Relaxed surfaces of WSiCo (Ama2)

Miller indices refer to the conventional cell with roughly a = 7.5 Å, b = 8.2 Å, c = 4.7 Å. A slab's termination, or an adsorbate's site, needn't be the most stable one. Unless it was free, the lattice is the bulk crystal's, which may come from another functional.

A (011) slab (12 Co, 12 Si and 12 W atoms), relaxed in r2SCAN with the first 12 atoms held:
36
Lattice="4.6895 0 0 0 7.5581 0 0 0 26.1136" pbc="T T F"
Si 2.389 0 11.425
Si 2.389 3.779 11.425
Co 1.18 5.669 11.93
Co 3.534 5.669 11.962
W 4.678 0.489 12.711
Co 2.278 1.89 12.686
W 4.678 3.29 12.711
Si 0.017 5.669 13.896
W 2.351 4.268 14.05
W 2.351 7.069 14.05
Co 1.077 1.89 14.688
Si 3.361 1.89 14.67
Si 4.679 3.842 7.471
Si 4.679 7.495 7.471
Co 3.463 5.669 7.942
Co 1.183 5.669 8.007
Co 4.685 1.89 8.508
W 2.352 0.47 8.697
W 2.352 3.309 8.697
Si 2.367 5.669 9.872
W 0.002 4.262 10.03
W 0.002 7.075 10.03
Si 1.037 1.89 10.563
Co 3.461 1.89 10.603
Si 0.044 3.781 15.457
Si 0.044 7.556 15.457
Co 1.19 5.669 16.002
Co 3.513 5.669 15.972
Co 4.586 1.89 16.724
W 2.338 0.452 16.809
W 2.338 3.327 16.809
W 4.663 4.254 17.983
W 4.663 7.083 17.983
Si 2.349 5.669 18.058
Si 1.15 1.89 18.693
Co 3.506 1.89 18.754

A (001) slab (20 Co, 20 Si and 20 W atoms), relaxed in r2SCAN with the first 16 atoms held:
60
Lattice="7.5581 0 0 0 8.1282 0 0 0 26.4385" pbc="T T F"
Si 1.89 0.776 11.97
Co 5.669 3.339 12.049
Co 1.89 4.789 12.049
Si 5.669 7.352 11.97
Co 5.669 1.3 13.186
Co 1.89 6.829 13.186
W 0.489 2.722 13.268
W 3.29 2.722 13.268
W 4.268 5.407 13.268
W 7.069 5.407 13.268
Si 0 0 13.352
Si 3.779 0 13.352
Si 5.669 3.288 14.31
Si 1.89 4.84 14.31
Co 1.89 0.725 14.389
Co 5.669 7.403 14.389
Co 5.669 3.8 7.613
Si 1.89 4.552 7.944
Co 5.669 1.454 8.548
Co 1.89 6.641 8.613
Si 3.784 8.122 8.583
Si 7.553 8.122 8.583
W 0.439 2.682 8.734
W 3.34 2.682 8.734
W 4.181 5.399 8.754
W 7.156 5.399 8.754
Co 1.89 0.683 9.647
Si 5.669 3.304 9.748
Co 5.669 7.415 9.656
W 4.256 1.328 10.943
W 7.081 1.328 10.943
Co 1.89 2.685 10.886
Si 0.106 4.101 10.947
Si 3.673 4.101 10.947
Co 5.669 5.381 10.861
W 0.511 6.791 10.921
W 3.268 6.791 10.921
Co 5.669 5.359 15.523
W 4.268 1.32 15.621
W 7.069 1.32 15.621
Co 1.89 2.737 15.576
W 0.491 6.802 15.609
W 3.288 6.802 15.609
Si -0.001 4.06 15.658
Si 3.78 4.06 15.658
Co 5.669 3.284 16.638
Co 1.89 4.852 16.632
Si 1.89 0.707 16.662
Si 5.669 7.365 16.719
Co 5.669 1.262 17.937
W 0.478 2.746 17.873
W 3.301 2.746 17.873
W 4.245 5.397 17.852
W 7.093 5.397 17.852
Co 1.89 6.815 17.984
Si 3.798 8.109 18.151
Si 7.539 8.109 18.151
Co 1.89 1.01 18.934
Si 5.669 3.478 18.874
Si 1.89 4.679 18.867

A (010) slab (12 Co, 12 Si and 12 W atoms), relaxed in r2SCAN:
36
Lattice="4.6794 0 0 0 7.5581 0 0 0 26.9323" pbc="T T F"
Si 0.084 3.815 7.572
Co 1.108 1.845 8.099
Si 3.455 1.828 8.144
Co 0.016 5.79 8.612
W 2.405 4.226 8.757
W 2.325 7.095 8.841
W 0.022 0.49 10.091
Co 2.266 1.905 10.131
W 0.022 3.282 10.134
Si 1.068 5.648 10.629
Co 3.51 5.674 10.678
Si 2.441 3.778 11.437
Si 2.436 7.556 11.445
Si 1.05 1.882 12.217
Co 3.461 1.884 12.18
Co 2.286 5.662 12.711
W 0.017 4.267 12.773
W 0.02 7.063 12.768
W 2.357 0.488 14.159
Co 4.625 1.883 14.221
W 2.359 3.284 14.165
Si 3.39 5.661 14.715
Co 1.121 5.663 14.753
Si 0.101 -0.001 15.495
Si 0.096 3.777 15.487
Co 1.171 1.895 16.254
Si 3.407 1.869 16.303
W 2.362 4.269 16.842
Co 4.606 5.684 16.801
W 2.362 7.061 16.798
W 4.665 3.316 18.091
W 0.065 0.446 18.175
Co 2.356 2.011 18.32
Si 1.116 5.607 18.789
Co 3.447 5.624 18.834
Si 2.423 0.036 19.36

A (100) slab (8 Co, 8 Si and 8 W atoms), relaxed in r2SCAN with the first 8 atoms held:
24
Lattice="4.6794 0 0 -2.3397 4.0641 0 0 0 28.4557" pbc="T T F"
Si 0.109 0 11.638
W 0.025 2.722 12.127
Co 1.145 0.725 13.528
Si 3.406 0.776 13.528
Co 2.282 2.765 13.528
W 0.025 2.722 14.928
Si 0.109 0 15.417
W 2.364 1.343 15.906
W 0.026 2.696 7.582
Si 0.047 0.012 7.698
W 2.331 1.33 8.31
Co -1.211 3.337 9.735
Co -0.063 1.293 9.759
Si 1.088 3.302 9.764
W 2.37 1.342 11.133
Co -0.046 1.312 17.293
Co -1.189 3.343 17.339
Si 1.06 3.286 17.313
W 2.379 1.343 18.689
Si 0.048 0.044 19.158
W 0.027 2.723 19.79
Co 1.188 0.71 20.921
Co 2.336 2.758 20.927
Si 3.486 0.74 21.184

A (320) slab (20 Co, 20 Si and 20 W atoms), relaxed in r2SCAN with the first 19 atoms held:
60
Lattice="4.6794 0 0 -2.3397 14.3449 0 0 0 25.2971" pbc="T T F"
Co 3.485 0.148 10.735
Si 1.066 0.192 10.708
W 2.364 2.583 10.874
Co -0.058 6.082 11.503
Si 2.448 9.428 11.653
Co -0.058 12.773 11.802
W 0.025 1.927 12.432
Si 3.406 4.318 12.597
Co 1.145 4.362 12.57
Si 2.448 0.528 12.723
W 2.364 6.857 12.671
W 0.025 8.544 12.776
Si 1.066 11.083 12.85
Co -1.194 11.039 12.877
W 2.364 13.474 13.015
Co 2.282 2.628 13.644
Si 0.109 5.973 13.794
Co 2.282 9.319 13.943
W 0.025 12.817 14.573
Si 0.145 1.67 7.467
Co 2.485 5.452 7.747
Si -1.309 11.22 8.127
Si 2.367 7.53 8.302
Co 1.029 11.351 8.298
Si 3.505 3.531 8.367
W 0.031 8.918 8.395
Co 1.187 3.603 8.544
W 2.387 13.724 8.513
W 2.447 1.129 8.582
W -0.025 6.014 8.748
Co 2.282 9.567 9.282
Si 0.038 12.934 9.401
Co -0.001 1.912 9.761
W 2.382 5.36 10.292
Co -1.228 7.813 10.406
Si 0.104 4.008 10.531
Si 1.084 7.736 10.462
W -0.002 10.313 10.544
W 2.329 12 10.63
Si 1.047 0.889 14.674
Co 3.484 0.882 14.684
W -0.018 3.404 14.835
W 2.329 5.087 14.904
Si 2.407 11.436 14.902
Co 1.116 7.588 15.042
Si 3.425 7.664 14.983
W 0.038 10.03 15.14
Co 2.318 13.557 15.934
Si 2.373 2.482 16.037
Co -0.065 5.842 16.164
W 2.334 9.406 16.688
W -0.017 14.283 16.737
Co -1.061 11.727 16.783
W 0.052 1.716 16.871
W 2.371 6.494 17.053
Si 0.026 7.887 17.147
Si 1.226 11.935 17.126
Co 3.358 4.066 17.156
Si 1.024 4.199 17.333
Co 0.195 9.973 17.683

A (031) slab (20 Co, 20 Si and 20 W atoms), relaxed in r2SCAN with the first 16 atoms held:
60
Lattice="7.5581 0 0 0 8.1108 0 0 0 26.4536" pbc="T T F"
Si 5.669 4.798 11.893
Co 5.669 0.724 11.954
Co 1.89 3.483 12.049
Co 1.89 7.506 12.059
Co 5.669 2.73 13.15
W 0.489 1.366 13.226
W 3.29 1.366 13.226
Si 1.89 5.576 13.237
W 4.268 6.761 13.205
W 7.069 6.761 13.205
Si 0 3.991 13.257
Si 3.779 3.991 13.257
Si 5.669 0.748 14.238
Co 5.669 4.786 14.299
Co 1.89 3.456 14.404
Co 1.89 7.545 14.394
Co 1.89 7.782 7.477
Si 5.669 0.469 7.817
Si 1.89 5.542 8.532
Co 5.669 2.551 8.567
Si 3.839 3.974 8.568
Si 7.498 3.974 8.568
W 0.421 1.285 8.682
W 3.358 1.285 8.682
W 4.225 6.747 8.678
W 7.112 6.747 8.678
Co 1.89 3.422 9.589
Co 5.669 4.758 9.57
Co 1.89 7.487 9.735
Co 5.669 6.728 10.843
Si 1.89 1.507 10.915
W 4.28 2.698 10.872
W 7.057 2.698 10.872
W 0.494 5.413 10.912
W 3.285 5.413 10.912
Si 3.879 8.093 10.867
Si 7.458 8.093 10.867
W 4.27 2.717 15.546
W 7.067 2.717 15.546
Co 5.669 6.764 15.519
Si 1.89 1.545 15.603
W 0.489 5.419 15.575
W 3.29 5.419 15.575
Si 0 8.047 15.566
Si 3.779 8.047 15.566
Co 5.669 0.763 16.553
Si 5.669 4.746 16.567
Co 1.89 7.513 16.707
Co 1.89 3.486 16.918
W 0.434 1.301 17.811
W 3.345 1.301 17.811
W 4.264 6.77 17.822
W 7.073 6.77 17.822
Co 5.669 2.69 17.879
Si 1.89 5.615 17.939
Si 3.783 3.987 18.018
Si 7.554 3.987 18.018
Si 5.669 0.572 18.817
Co 5.669 5.004 18.809
Co 1.89 7.767 18.948

A (102) slab (20 Co, 20 Si and 20 W atoms), relaxed in r2SCAN with the first 24 atoms held:
60
Lattice="8.1282 0 0 4.0641 7.9119 0 0 0 25.4542" pbc="T T F"
W 6.786 6.054 10.723
Si 4.064 6.496 10.947
W 9.471 6.988 11.012
Co 1.3 0.438 11.347
Si 8.905 4.408 11.303
Co 4.789 4.384 11.379
W 5.407 1.752 11.84
Si 8.128 2.194 12.065
W 2.722 2.686 12.129
Si 3.288 0.106 12.421
Co 7.403 0.082 12.497
Co 6.829 4.048 12.465
W 10.85 5.362 12.958
Si 8.128 5.804 13.182
W 5.407 6.296 13.247
Si 4.84 3.716 13.538
Co 8.853 3.692 13.614
Co 9.428 7.658 13.582
W 1.343 1.06 14.075
Si 4.064 1.502 14.3
W 6.786 1.994 14.364
Co 2.765 3.356 14.7
Co 7.403 7.303 14.732
Si 11.416 7.326 14.656
Si 4.575 5.578 7.448
Si 8.147 3.629 7.535
W 5.476 3.157 7.663
W 2.664 4.05 7.851
Si 3.197 1.516 7.98
Co 7.579 1.463 8.069
Co 6.646 5.361 8.124
W 10.873 6.749 8.641
Si 8.084 7.159 8.654
W 5.418 7.595 8.865
Co 5.37 1.068 8.968
Co 8.814 5.102 9.136
W 1.359 2.448 9.622
Si 4.098 3.001 9.791
W 6.767 3.414 9.892
Si 7.342 0.824 10.185
Co 3.403 0.826 10.297
Co 2.703 4.743 10.298
W 6.784 4.694 15.182
Si 4.045 5.127 15.336
W 9.435 5.599 15.463
Co 4.854 3.018 15.75
Si 8.833 3.005 15.766
Co 5.361 6.961 15.912
W 5.434 0.371 16.323
W 2.71 1.381 16.528
Si 8.104 0.706 16.808
Co 11.357 6.481 16.933
Co 6.822 2.642 17.004
Si 7.386 6.725 16.951
W 2.765 3.987 17.287
W 5.446 4.854 17.449
Si 8.058 4.413 17.73
Si 4.671 2.369 17.896
Co 9.317 6.175 17.932
Co 9.102 2.392 17.96

A (131) slab (20 Co, 20 Si and 20 W atoms), relaxed in r2SCAN with the first 21 atoms held:
60
Lattice="8.1108 0 0 -4.0496 7.9134 0 0 0 25.8318" pbc="T T F"
W 1.362 4.667 11.114
Si 4.132 5.118 11.309
W -1.354 5.595 11.424
Si -0.737 3.023 11.685
Co 3.337 3.005 11.744
Si 2.547 6.929 11.849
W 2.696 0.356 12.254
Si 0.071 0.814 12.429
W 5.411 1.297 12.523
Co 1.331 2.651 12.886
Co 0.578 6.586 12.954
Co 4.666 6.583 12.964
W 5.411 3.972 13.353
Si 0.071 4.424 13.548
W 2.696 4.9 13.663
Si 3.313 2.328 13.925
Co -0.724 2.31 13.983
Si -1.515 6.234 14.088
W 2.696 7.575 14.493
Si 4.12 0.12 14.668
W 1.35 0.602 14.763
Si 6.675 0.368 7.556
Si 3.592 4.195 7.84
Si 0.023 2.282 7.932
W 2.688 1.806 8.067
W 5.489 2.632 8.222
Co 0.646 0.144 8.434
Co 4.654 0.13 8.446
Co 1.526 3.962 8.557
W -2.679 5.354 9.023
Si 0.155 5.782 8.983
W 2.753 6.244 9.223
Co -0.68 3.746 9.492
Si -1.446 7.558 9.51
W 6.764 1.047 10.084
Si 4.08 1.612 10.179
W 1.367 1.987 10.309
Co 5.441 3.349 10.692
Co -3.418 7.311 10.699
Co 0.603 7.321 10.701
Co 5.401 1.958 15.138
Co 0.623 5.882 15.208
Co 4.644 5.927 15.238
W 1.36 3.313 15.589
Si 4.124 3.769 15.712
W -1.349 4.235 15.937
Si -0.675 1.623 16.148
Co 3.29 1.64 16.138
Si 2.563 5.601 16.41
W -1.339 6.934 16.673
W 1.347 7.867 16.964
Si 4.222 7.281 17.16
Co 1.325 1.329 17.407
Co 4.64 5.017 17.471
Co 0.601 5.222 17.468
W 5.386 2.557 17.672
W 2.643 3.449 17.862
Si -0.066 3.138 18.066
Si 3.461 0.97 18.301
Co 7.174 1.019 18.33
